Relaxed structures from a DFT study of the etch step (*Si)3Si• + CF4(g) → (*Si)3SiF + CF3(g) (the dangling bond taking F from CF4) on Si(111), with one H on each top Si atom

They can include metastable forms, forms that only their symmetry keeps from distorting, and reference structures, such as a clean host or a free molecule. Many lattices were held, and may come from another functional. Learned potentials proposed many of the starting structures, and made any amorphous part.

A slab (1 C, 4 F, 17 H and 54 Si atoms, net moment 1 μB), relaxed in r2SCAN+rVV10 with the first 27 atoms held:
76
Lattice="11.531 0 0 -5.7655 9.9861 0 0 0 27.5" pbc="T T F"
H 1.922 1.11 6
H 5.765 1.11 6
H 9.609 1.11 6
H 0 4.438 6
H 3.844 4.438 6
H 7.687 4.438 6
H -1.922 7.767 6
H 1.922 7.767 6
H 5.766 7.767 6
Si 1.922 1.11 7.496
Si 5.765 1.11 7.496
Si 9.609 1.11 7.496
Si 0 4.438 7.496
Si 3.844 4.438 7.496
Si 7.687 4.438 7.496
Si -1.922 7.767 7.496
Si 1.922 7.767 7.496
Si 5.766 7.767 7.496
Si 0 0 8.28
Si 3.844 0 8.28
Si 7.687 0 8.28
Si -1.922 3.329 8.28
Si 1.922 3.329 8.28
Si 5.766 3.329 8.28
Si -3.844 6.657 8.28
Si 0 6.657 8.28
Si 3.844 6.657 8.28
Si 0.001 -0.001 10.627
Si 7.689 0.001 10.628
Si 1.923 3.328 10.631
Si 5.766 3.328 10.633
Si 9.609 3.327 10.628
Si -3.841 6.658 10.625
Si 0 6.658 10.623
Si 3.845 6.657 10.631
Si -1.921 9.983 10.625
Si 0.001 2.218 11.413
Si 3.845 2.215 11.415
Si 7.688 2.219 11.421
Si -1.919 5.547 11.406
Si 1.921 5.548 11.411
Si 5.77 5.549 11.414
Si -3.842 8.876 11.411
Si 0.002 8.875 11.407
Si 3.845 8.876 11.414
Si 0.002 2.218 13.763
Si 3.846 2.211 13.773
Si 7.689 2.218 13.775
Si -1.917 5.548 13.752
Si 1.919 5.55 13.768
Si 5.773 5.551 13.772
Si -3.84 8.875 13.76
Si 0.003 8.873 13.754
Si 3.846 8.876 13.764
Si 1.921 1.106 14.527
Si 5.768 1.099 14.527
Si 9.613 1.108 14.529
Si -0.001 4.436 14.525
Si 3.845 4.437 14.454
Si 7.699 4.441 14.523
Si -1.917 7.765 14.519
Si 1.924 7.769 14.525
Si 5.769 7.77 14.528
H 1.917 1.1 16.022
H 5.761 1.066 16.02
H 9.618 1.106 16.024
H -0.01 4.438 16.02
H 7.727 4.467 16.016
H -1.914 7.762 16.014
H 1.918 7.774 16.02
H 5.773 7.774 16.023
F 5.449 3.494 17.538
F 7.304 2.457 17.959
C 6.39 3.282 18.45
F 6.961 4.433 18.771
F 5.843 2.744 19.529

A slab (1 C, 4 F, 17 H and 54 Si atoms, net moment 1 μB), relaxed in r2SCAN+rVV10 with the first 27 atoms held:
76
Lattice="11.531 0 0 -5.7655 9.9861 0 0 0 27.5" pbc="T T F"
H 1.922 1.11 6
H 5.765 1.11 6
H 9.609 1.11 6
H 0 4.438 6
H 3.844 4.438 6
H 7.687 4.438 6
H -1.922 7.767 6
H 1.922 7.767 6
H 5.766 7.767 6
Si 1.922 1.11 7.496
Si 5.765 1.11 7.496
Si 9.609 1.11 7.496
Si 0 4.438 7.496
Si 3.844 4.438 7.496
Si 7.687 4.438 7.496
Si -1.922 7.767 7.496
Si 1.922 7.767 7.496
Si 5.766 7.767 7.496
Si 0 0 8.28
Si 3.844 0 8.28
Si 7.687 0 8.28
Si -1.922 3.329 8.28
Si 1.922 3.329 8.28
Si 5.766 3.329 8.28
Si -3.844 6.657 8.28
Si 0 6.657 8.28
Si 3.844 6.657 8.28
Si 0.002 -0.001 10.627
Si 3.844 -0.001 10.628
Si 7.689 0.001 10.628
Si 1.922 3.327 10.628
Si 5.768 3.327 10.63
Si 9.609 3.327 10.628
Si -3.843 6.657 10.628
Si 0 6.657 10.624
Si 3.845 6.658 10.628
Si 0 2.217 11.414
Si 3.846 2.22 11.413
Si 7.689 2.218 11.422
Si -1.919 5.547 11.408
Si 1.924 5.547 11.405
Si 5.765 5.546 11.414
Si -3.842 8.876 11.415
Si 0.002 8.875 11.409
Si 3.845 8.877 11.414
Si 0.002 2.217 13.764
Si 3.845 2.21 13.767
Si 7.69 2.218 13.775
Si -1.916 5.548 13.755
Si 1.916 5.551 13.754
Si 5.774 5.551 13.767
Si -3.841 8.875 13.765
Si 0.003 8.872 13.755
Si 3.846 8.876 13.764
Si 1.921 1.106 14.53
Si 5.769 1.098 14.525
Si 9.613 1.107 14.53
Si 0.001 4.436 14.524
Si 3.841 4.44 14.498
Si 7.699 4.441 14.524
Si -1.917 7.764 14.522
Si 1.925 7.768 14.524
Si 5.768 7.77 14.53
H 1.922 1.105 16.024
H 5.762 1.06 16.017
H 9.617 1.106 16.025
H -0.001 4.443 16.018
H 7.73 4.467 16.016
H -1.913 7.762 16.017
H 1.918 7.765 16.018
H 5.77 7.77 16.024
F 3.816 4.455 16.12
C 5.92 3.251 17.753
F 7.039 2.604 18.048
F 4.865 2.602 18.21
F 5.956 4.489 18.211

A slab (1 C, 4 F, 17 H and 54 Si atoms, net moment 1 μB), relaxed in r2SCAN+rVV10 with the first 27 atoms held:
76
Lattice="11.531 0 0 -5.7655 9.9861 0 0 0 27.5" pbc="T T F"
H 1.922 1.11 6
H 5.765 1.11 6
H 9.609 1.11 6
H 0 4.438 6
H 3.844 4.438 6
H 7.687 4.438 6
H -1.922 7.767 6
H 1.922 7.767 6
H 5.766 7.767 6
Si 1.922 1.11 7.496
Si 5.765 1.11 7.496
Si 9.609 1.11 7.496
Si 0 4.438 7.496
Si 3.844 4.438 7.496
Si 7.687 4.438 7.496
Si -1.922 7.767 7.496
Si 1.922 7.767 7.496
Si 5.766 7.767 7.496
Si 0 0 8.28
Si 3.844 0 8.28
Si 7.687 0 8.28
Si -1.922 3.329 8.28
Si 1.922 3.329 8.28
Si 5.766 3.329 8.28
Si -3.844 6.657 8.28
Si 0 6.657 8.28
Si 3.844 6.657 8.28
Si -0.001 0.003 10.627
Si 7.688 0.001 10.628
Si -1.921 3.328 10.629
Si 1.922 3.329 10.632
Si 5.764 3.329 10.632
Si -3.843 6.657 10.623
Si -0.002 6.659 10.625
Si 3.844 6.657 10.631
Si -1.922 9.984 10.625
Si 0.001 2.22 11.421
Si 3.844 2.215 11.414
Si 7.688 2.219 11.414
Si -1.923 5.549 11.406
Si 1.92 5.549 11.413
Si 5.768 5.549 11.414
Si -3.844 8.874 11.404
Si 0.001 8.877 11.412
Si 3.845 8.877 11.412
Si 0.001 2.22 13.776
Si 3.845 2.212 13.772
Si 7.688 2.219 13.764
Si -1.924 5.549 13.753
Si 5.77 5.549 13.772
Si 1.918 5.551 13.769
Si -3.843 8.87 13.75
Si 0.001 8.876 13.761
Si 3.845 8.877 13.762
Si 1.923 1.097 14.519
Si 5.77 1.106 14.529
Si 9.609 1.108 14.527
Si -0.006 4.445 14.524
Si 3.844 4.437 14.456
Si 7.693 4.437 14.526
Si -1.922 7.766 14.518
Si 1.924 7.77 14.527
Si 5.767 7.77 14.524
H 1.936 1.054 16.011
H 5.773 1.101 16.024
H 9.6 1.102 16.022
H 7.703 4.438 16.021
H -0.027 4.475 16.016
H -1.927 7.764 16.014
H 1.922 7.776 16.022
H 5.774 7.779 16.019
F 2.046 3.35 17.616
F 0.138 2.335 17.773
C 1.259 2.639 18.412
F 1.881 1.524 18.767
F 0.971 3.347 19.494

A slab (1 C, 4 F, 17 H and 54 Si atoms, net moment 1 μB), relaxed in r2SCAN+rVV10 with the first 27 atoms held:
76
Lattice="11.531 0 0 -5.7655 9.9861 0 0 0 27.5" pbc="T T F"
H 1.922 1.11 6
H 5.765 1.11 6
H 9.609 1.11 6
H 0 4.438 6
H 3.844 4.438 6
H 7.687 4.438 6
H -1.922 7.767 6
H 1.922 7.767 6
H 5.766 7.767 6
Si 1.922 1.11 7.496
Si 5.765 1.11 7.496
Si 9.609 1.11 7.496
Si 0 4.438 7.496
Si 3.844 4.438 7.496
Si 7.687 4.438 7.496
Si -1.922 7.767 7.496
Si 1.922 7.767 7.496
Si 5.766 7.767 7.496
Si 0 0 8.28
Si 3.844 0 8.28
Si 7.687 0 8.28
Si -1.922 3.329 8.28
Si 1.922 3.329 8.28
Si 5.766 3.329 8.28
Si -3.844 6.657 8.28
Si 0 6.657 8.28
Si 3.844 6.657 8.28
Si -1.922 3.327 10.628
Si 1.922 3.329 10.631
Si 5.765 3.329 10.632
Si -3.842 6.657 10.626
Si -0.002 6.658 10.624
Si 3.845 6.655 10.632
Si -5.766 9.985 10.627
Si -1.922 9.982 10.624
Si 1.922 9.985 10.628
Si 0.001 2.217 11.412
Si 3.844 2.213 11.409
Si 7.688 2.218 11.413
Si -1.921 5.546 11.41
Si 1.919 5.55 11.412
Si 5.77 5.549 11.418
Si -3.843 8.875 11.41
Si -0.001 8.876 11.409
Si 3.845 8.875 11.413
Si 0.001 2.217 13.763
Si 3.844 2.206 13.764
Si 7.689 2.217 13.762
Si -1.921 5.545 13.759
Si 5.773 5.548 13.777
Si 1.915 5.551 13.769
Si -3.843 8.873 13.76
Si 0 8.875 13.757
Si 3.844 8.874 13.764
Si 3.842 4.431 14.438
Si 1.92 1.104 14.525
Si 5.77 1.105 14.525
Si 9.611 1.107 14.523
Si -0.002 4.434 14.527
Si 7.696 4.433 14.529
Si -1.92 7.764 14.521
Si 1.921 7.77 14.526
Si 5.767 7.769 14.529
H 1.92 1.102 16.02
H 5.771 1.102 16.021
H 9.61 1.108 16.019
H -0.006 4.435 16.022
H 7.714 4.428 16.023
H -1.919 7.763 16.016
H 1.906 7.784 16.02
H 5.775 7.784 16.024
F 5.514 5.199 17.633
F 3.624 6.256 17.604
F 3.709 4.21 18.304
C 4.356 5.364 18.258
F 4.579 5.796 19.49
